Relaxed structures from a DFT study of S on Se's site at the coherent twin boundary on (111) in ZnSe (F-43m)

They can include metastable forms and reference structures, such as a clean host or a free molecule. Learned potentials proposed many of the starting structures, and made any amorphous part.

A guest at one site (SSe119Zn120), relaxed in r2SCAN:
240
Lattice="12.0207 -6.9402 0 0 13.8803 0 0 0 32.7394" pbc="T T T"
Zn 0.001 0 0.082
Se 6.008 -3.468 2.442
Se 10.031 -3.491 2.443
S 0 0 2.443
Se 3.982 -0.001 2.443
Se 8.014 0 2.446
Se 1.991 3.449 2.443
Se 6.014 3.472 2.442
Se 10.029 3.492 2.443
Se 0 6.937 2.442
Se 4.007 6.94 2.446
Se 8.039 6.939 2.443
Se 1.992 10.432 2.443
Zn 1.93 -1.114 3.228
Zn 0 2.228 3.228
Zn 10.092 5.826 3.228
Zn 8.013 -4.626 3.255
Zn 5.997 -1.152 3.256
Zn 10.021 -1.17 3.256
Zn 4.008 2.314 3.255
Zn 8.025 2.323 3.256
Zn 2.001 5.77 3.256
Zn 6.024 5.788 3.256
Zn 0 9.253 3.255
Zn 3.997 9.263 3.256
Se 8.014 -4.627 5.709
Se 6.008 -1.154 5.709
Se 10.017 -1.16 5.709
Se 1.992 -1.149 5.688
Se 0.001 2.299 5.688
Se 4.007 2.314 5.709
Se 8.018 2.315 5.709
Se 2.005 5.78 5.709
Se 6.014 5.786 5.709
Se 10.03 5.791 5.688
Se 0.001 9.254 5.709
Se 4.004 9.255 5.709
Zn 10.02 -5.784 6.532
Zn 3.997 -2.307 6.518
Zn 8.011 -2.314 6.532
Zn 2.002 1.156 6.532
Zn 6.012 1.16 6.532
Zn 10.02 1.155 6.532
Zn 0.001 4.615 6.518
Zn 4.011 4.626 6.532
Zn 8.025 4.633 6.518
Zn 2.002 8.095 6.532
Zn 6.01 8.1 6.532
Zn 0.001 11.57 6.532
Se 10.018 -5.783 8.99
Se 4.003 -2.311 8.982
Se 8.012 -2.313 8.991
Se 2.004 1.157 8.991
Se 6.012 1.158 8.991
Se 10.018 1.155 8.991
Se 0 4.622 8.982
Se 4.009 4.627 8.991
Se 8.018 4.629 8.982
Se 2.003 8.095 8.991
Se 6.01 8.099 8.991
Se 0 11.567 8.991
Zn 8.014 -4.626 9.811
Zn 2.003 -1.156 9.811
Zn 6.007 -1.156 9.808
Zn 10.019 -1.16 9.808
Zn 0 2.313 9.811
Zn 4.008 2.314 9.811
Zn 8.016 2.317 9.808
Zn 2.002 5.78 9.808
Zn 6.014 5.784 9.808
Zn 10.018 5.784 9.811
Zn 0 9.253 9.811
Zn 4.005 9.257 9.808
Se 8.014 -4.627 12.265
Se 2.004 -1.156 12.265
Se 6.01 -1.157 12.262
Se 10.018 -1.157 12.262
Se 0 2.314 12.265
Se 4.007 2.314 12.265
Se 8.015 2.315 12.262
Se 2.003 5.783 12.262
Se 6.012 5.783 12.262
Se 10.018 5.784 12.265
Se 0 9.254 12.265
Se 4.007 9.255 12.262
Zn 6.01 -3.47 13.083
Zn 10.018 -3.47 13.083
Zn 0 0 13.083
Zn 4.007 0 13.083
Zn 8.014 0 13.08
Zn 2.004 3.47 13.083
Zn 6.011 3.47 13.083
Zn 10.018 3.47 13.083
Zn 0 6.94 13.083
Zn 4.007 6.94 13.08
Zn 8.014 6.94 13.083
Zn 2.004 10.41 13.083
Se 6.011 -3.47 15.537
Se 10.018 -3.47 15.538
Se 0 0 15.538
Se 4.007 0 15.538
Se 8.014 0 15.535
Se 2.004 3.47 15.538
Se 6.011 3.47 15.537
Se 10.018 3.47 15.538
Se 0 6.94 15.537
Se 4.007 6.94 15.535
Se 8.014 6.94 15.538
Se 2.004 10.41 15.538
Zn 10.018 -5.783 16.357
Zn 4.007 -2.313 16.357
Zn 8.014 -2.313 16.356
Zn 2.004 1.157 16.357
Zn 6.011 1.157 16.356
Zn 10.017 1.156 16.356
Zn 0 4.627 16.357
Zn 4.007 4.627 16.356
Zn 8.014 4.627 16.357
Zn 2.004 8.097 16.356
Zn 6.01 8.097 16.356
Zn 0 11.567 16.357
Se 10.018 -5.783 18.811
Se 4.007 -2.313 18.811
Se 8.014 -2.313 18.811
Se 2.004 1.157 18.811
Se 6.011 1.157 18.811
Se 10.017 1.157 18.811
Se 0 4.627 18.811
Se 4.007 4.627 18.811
Se 8.014 4.627 18.811
Se 2.004 8.097 18.811
Se 6.01 8.097 18.811
Se 0 11.567 18.811
Zn 8.014 -4.626 19.63
Zn 2.004 -1.156 19.63
Zn 6.011 -1.156 19.63
Zn 10.018 -1.157 19.63
Zn 0 2.314 19.63
Zn 4.007 2.314 19.63
Zn 8.014 2.314 19.63
Zn 2.004 5.784 19.63
Zn 6.011 5.784 19.63
Zn 10.018 5.784 19.63
Zn 0 9.254 19.63
Zn 4.007 9.254 19.63
Se 8.014 -4.627 22.084
Se 2.004 -1.156 22.085
Se 6.01 -1.157 22.085
Se 10.018 -1.156 22.085
Se 0 2.314 22.085
Se 4.007 2.313 22.084
Se 8.014 2.314 22.085
Se 2.003 5.784 22.085
Se 6.011 5.783 22.085
Se 10.018 5.784 22.085
Se 0 9.254 22.084
Se 4.007 9.254 22.085
Zn 6.012 -3.47 22.91
Zn 10.018 -3.47 22.909
Zn 0 0 22.909
Zn 4.007 0 22.909
Zn 8.014 0 22.908
Zn 2.004 3.47 22.909
Zn 6.01 3.47 22.91
Zn 10.018 3.471 22.909
Zn 0 6.942 22.91
Zn 4.007 6.94 22.908
Zn 8.014 6.941 22.909
Zn 2.003 10.411 22.909
Se 6.014 -3.471 25.37
Se 10.018 -3.47 25.37
Se 0 0 25.369
Se 4.007 0 25.37
Se 8.014 0 25.368
Se 2.003 3.47 25.37
Se 6.008 3.469 25.37
Se 10.017 3.471 25.37
Se 0 6.944 25.37
Se 4.007 6.94 25.368
Se 8.015 6.94 25.37
Se 2.004 10.411 25.37
Zn 8.017 -4.628 26.195
Zn 2.003 -1.156 26.191
Zn 6.011 -1.157 26.188
Zn 10.018 -1.155 26.188
Zn 0 2.313 26.191
Zn 4.004 2.312 26.195
Zn 8.013 2.314 26.188
Zn 2.003 5.785 26.188
Zn 6.01 5.783 26.188
Zn 10.018 5.784 26.191
Zn 0 9.257 26.195
Zn 4.008 9.254 26.188
Se 8.021 -4.631 28.65
Se 2.004 -1.156 28.645
Se 6.012 -1.158 28.641
Se 10.018 -1.155 28.641
Se 0 2.313 28.645
Se 4 2.31 28.65
Se 8.012 2.313 28.641
Se 2.003 5.786 28.641
Se 6.009 5.782 28.641
Se 10.018 5.784 28.645
Se 0 9.262 28.65
Se 4.009 9.253 28.641
Zn 10.026 -5.788 29.475
Zn 4.008 -2.314 29.459
Zn 8.016 -2.314 29.459
Zn 1.996 1.152 29.475
Zn 6.009 1.156 29.459
Zn 10.017 1.159 29.459
Zn 0 4.628 29.46
Zn 4.005 4.626 29.459
Zn 8.013 4.626 29.46
Zn 2.004 8.099 29.46
Zn 6.012 8.096 29.459
Zn 0 11.577 29.475
Se 10.032 -5.792 31.933
Se 4.007 -2.313 31.912
Se 8.016 -2.314 31.913
Se 1.989 1.148 31.933
Se 6.01 1.156 31.913
Se 10.017 1.158 31.913
Se 0 4.626 31.912
Se 4.006 4.627 31.913
Se 8.015 4.627 31.912
Se 2.004 8.099 31.913
Se 6.012 8.096 31.913
Se 0 11.584 31.933
Zn 6.01 -3.47 32.728
Zn 10.017 -3.472 32.73
Zn 4.005 0.002 32.731
Zn 8.014 0 32.732
Zn 2.005 3.468 32.73
Zn 6.011 3.471 32.728
Zn 10.02 3.471 32.731
Zn 0 6.94 32.728
Zn 4.007 6.94 32.732
Zn 8.016 6.942 32.73
Zn 2.001 10.411 32.731

A guest at one site (SSe119Zn120), relaxed in r2SCAN:
240
Lattice="12.0207 -6.9402 0 0 13.8803 0 0 0 32.7394" pbc="T T T"
Se 6.011 -3.47 2.444
Se 10.018 -3.47 2.444
Se 0 0 2.444
Se 4.007 0 2.444
Se 8.014 0 2.445
Se 2.003 3.47 2.444
Se 6.01 3.47 2.444
Se 10.017 3.47 2.444
Se 0 6.94 2.444
Se 4.007 6.94 2.445
Se 8.014 6.94 2.444
Se 2.004 10.41 2.444
Zn 8.014 -4.627 3.262
Zn 2.004 -1.157 3.263
Zn 6.01 -1.157 3.263
Zn 10.018 -1.157 3.263
Zn 0 2.313 3.262
Zn 4.007 2.313 3.262
Zn 8.014 2.314 3.263
Zn 2.003 5.783 3.263
Zn 6.011 5.783 3.263
Zn 10.017 5.783 3.262
Zn 0 9.254 3.262
Zn 4.007 9.254 3.263
Se 8.015 -4.627 5.717
Se 2.003 -1.156 5.717
Se 6.009 -1.157 5.718
Se 10.019 -1.158 5.718
Se 0 2.313 5.717
Se 4.006 2.313 5.717
Se 8.014 2.315 5.718
Se 2.002 5.782 5.718
Se 6.012 5.783 5.718
Se 10.018 5.784 5.717
Se 0 9.255 5.717
Se 4.007 9.255 5.718
Zn 10.018 -5.784 6.542
Zn 4.005 -2.312 6.546
Zn 8.014 -2.313 6.54
Zn 2.003 1.156 6.542
Zn 6.011 1.157 6.54
Zn 10.018 1.156 6.54
Zn 0 4.624 6.546
Zn 4.007 4.627 6.54
Zn 8.016 4.628 6.546
Zn 2.004 8.097 6.54
Zn 6.01 8.097 6.539
Zn 0 11.568 6.542
Se 10.017 -5.783 9.003
Se 4 -2.309 9.007
Se 8.012 -2.313 8.999
Se 2.003 1.157 9.003
Se 6.012 1.158 8.999
Se 10.018 1.155 8.999
Se 0 4.619 9.007
Se 4.009 4.627 8.999
Se 8.021 4.631 9.008
Se 2.003 8.095 8.999
Se 6.009 8.098 8.999
Se 0 11.567 9.003
Zn 8.013 -4.626 9.82
Zn 1.995 -1.152 9.835
Zn 6.009 -1.156 9.819
Zn 10.017 -1.158 9.819
Zn 0 2.304 9.834
Zn 4.008 2.314 9.82
Zn 8.016 2.314 9.819
Zn 2.004 5.782 9.819
Zn 6.012 5.785 9.819
Zn 10.026 5.788 9.834
Zn 0 9.252 9.819
Zn 4.005 9.254 9.819
Se 8.015 -4.627 12.271
Se 6.009 -1.156 12.272
Se 10.017 -1.158 12.272
Se 1.989 -1.148 12.292
Se 0 2.297 12.292
Se 4.006 2.313 12.271
Se 8.015 2.314 12.272
Se 2.004 5.782 12.272
Se 6.012 5.785 12.272
Se 10.032 5.792 12.292
Se 0 9.255 12.271
Se 4.006 9.254 12.272
Zn 6.011 -3.47 13.087
Zn 10.02 -3.471 13.089
Zn 4.005 -0.002 13.089
Zn 8.014 0 13.091
Zn 2.001 3.47 13.089
Zn 6.01 3.47 13.087
Zn 10.017 3.473 13.089
Zn 0 6.941 13.087
Zn 4.007 6.94 13.091
Zn 8.016 6.939 13.089
Zn 2.004 10.413 13.089
Zn 0 0 13.18
Se 6.013 -3.471 15.54
Se 10.029 -3.492 15.541
S 0 0 15.54
Se 3.982 0.001 15.541
Se 8.014 0 15.544
Se 1.992 3.448 15.541
Se 6.008 3.469 15.54
Se 10.031 3.491 15.541
Se 0 6.943 15.54
Se 4.007 6.94 15.544
Se 8.039 6.941 15.541
Se 1.991 10.432 15.541
Zn 10.091 -5.826 16.325
Zn 1.929 1.114 16.326
Zn 0 11.653 16.325
Zn 4.008 -2.314 16.354
Zn 8.025 -2.322 16.355
Zn 5.997 1.152 16.355
Zn 10.02 1.171 16.355
Zn 0 4.628 16.354
Zn 3.997 4.618 16.355
Zn 8.013 4.626 16.353
Zn 2.001 8.111 16.355
Zn 6.024 8.092 16.355
Se 10.03 -5.79 18.786
Se 4.007 -2.313 18.809
Se 8.018 -2.314 18.808
Se 1.991 1.15 18.786
Se 6.008 1.154 18.808
Se 10.017 1.161 18.808
Se 0 4.627 18.809
Se 4.003 4.626 18.808
Se 8.014 4.627 18.808
Se 2.004 8.101 18.808
Se 6.014 8.094 18.808
Se 0 11.582 18.786
Zn 8.025 -4.633 19.611
Zn 2.002 -1.155 19.624
Zn 6.012 -1.16 19.625
Zn 10.02 -1.154 19.625
Zn 0 2.311 19.624
Zn 3.996 2.307 19.611
Zn 8.011 2.314 19.625
Zn 2.002 5.786 19.625
Zn 6.009 5.781 19.625
Zn 10.02 5.785 19.624
Zn 0 9.266 19.611
Zn 4.011 9.254 19.625
Se 8.019 -4.629 22.069
Se 2.003 -1.156 22.077
Se 6.012 -1.158 22.079
Se 10.018 -1.155 22.079
Se 0 2.313 22.077
Se 4.002 2.311 22.069
Se 8.012 2.313 22.079
Se 2.003 5.785 22.079
Se 6.01 5.782 22.079
Se 10.018 5.784 22.077
Se 0 9.259 22.069
Se 4.009 9.253 22.079
Zn 6.015 -3.473 22.898
Zn 10.018 -3.47 22.9
Zn 0 0 22.902
Zn 4.007 0 22.901
Zn 8.014 0 22.903
Zn 2.003 3.47 22.901
Zn 6.006 3.467 22.898
Zn 10.017 3.47 22.9
Zn 0 6.946 22.898
Zn 4.007 6.94 22.903
Zn 8.014 6.94 22.9
Zn 2.004 10.41 22.9
Se 6.012 -3.471 25.359
Se 10.017 -3.47 25.361
Se 0 0 25.362
Se 4.007 0 25.361
Se 8.014 0 25.362
Se 2.004 3.47 25.361
Se 6.009 3.469 25.359
Se 10.017 3.47 25.361
Se 0 6.942 25.359
Se 4.007 6.94 25.362
Se 8.014 6.94 25.361
Se 2.004 10.41 25.361
Zn 8.015 -4.627 26.182
Zn 2.004 -1.157 26.182
Zn 6.011 -1.158 26.181
Zn 10.018 -1.156 26.181
Zn 0 2.314 26.182
Zn 4.007 2.313 26.183
Zn 8.013 2.314 26.181
Zn 2.003 5.784 26.181
Zn 6.011 5.783 26.181
Zn 10.017 5.783 26.182
Zn 0 9.254 26.182
Zn 4.008 9.254 26.181
Se 8.014 -4.627 28.636
Se 2.004 -1.157 28.636
Se 6.01 -1.157 28.635
Se 10.018 -1.157 28.635
Se 0 2.313 28.636
Se 4.007 2.313 28.636
Se 8.014 2.313 28.635
Se 2.003 5.783 28.635
Se 6.011 5.783 28.635
Se 10.017 5.783 28.636
Se 0 9.254 28.636
Se 4.007 9.254 28.635
Zn 10.018 -5.784 29.455
Zn 4.007 -2.314 29.455
Zn 8.014 -2.313 29.455
Zn 2.003 1.157 29.455
Zn 6.011 1.156 29.455
Zn 10.017 1.157 29.455
Zn 0 4.627 29.455
Zn 4.007 4.627 29.455
Zn 8.014 4.627 29.455
Zn 2.004 8.097 29.455
Zn 6.01 8.097 29.454
Zn 0 11.567 29.455
Se 10.017 -5.784 31.909
Se 4.007 -2.314 31.909
Se 8.014 -2.313 31.909
Se 2.004 1.157 31.909
Se 6.011 1.156 31.909
Se 10.017 1.157 31.909
Se 0 4.627 31.909
Se 4.007 4.627 31.909
Se 8.014 4.627 31.909
Se 2.004 8.097 31.909
Se 6.01 8.097 31.909
Se 0 11.567 31.909
Zn 6.011 -3.47 32.728
Zn 10.017 -3.47 32.728
Zn 0 0 32.729
Zn 4.007 0 32.728
Zn 8.014 0 32.73
Zn 2.004 3.47 32.728
Zn 6.01 3.47 32.728
Zn 10.017 3.47 32.728
Zn 0 6.94 32.728
Zn 4.007 6.94 32.73
Zn 8.014 6.94 32.728
Zn 2.004 10.41 32.728
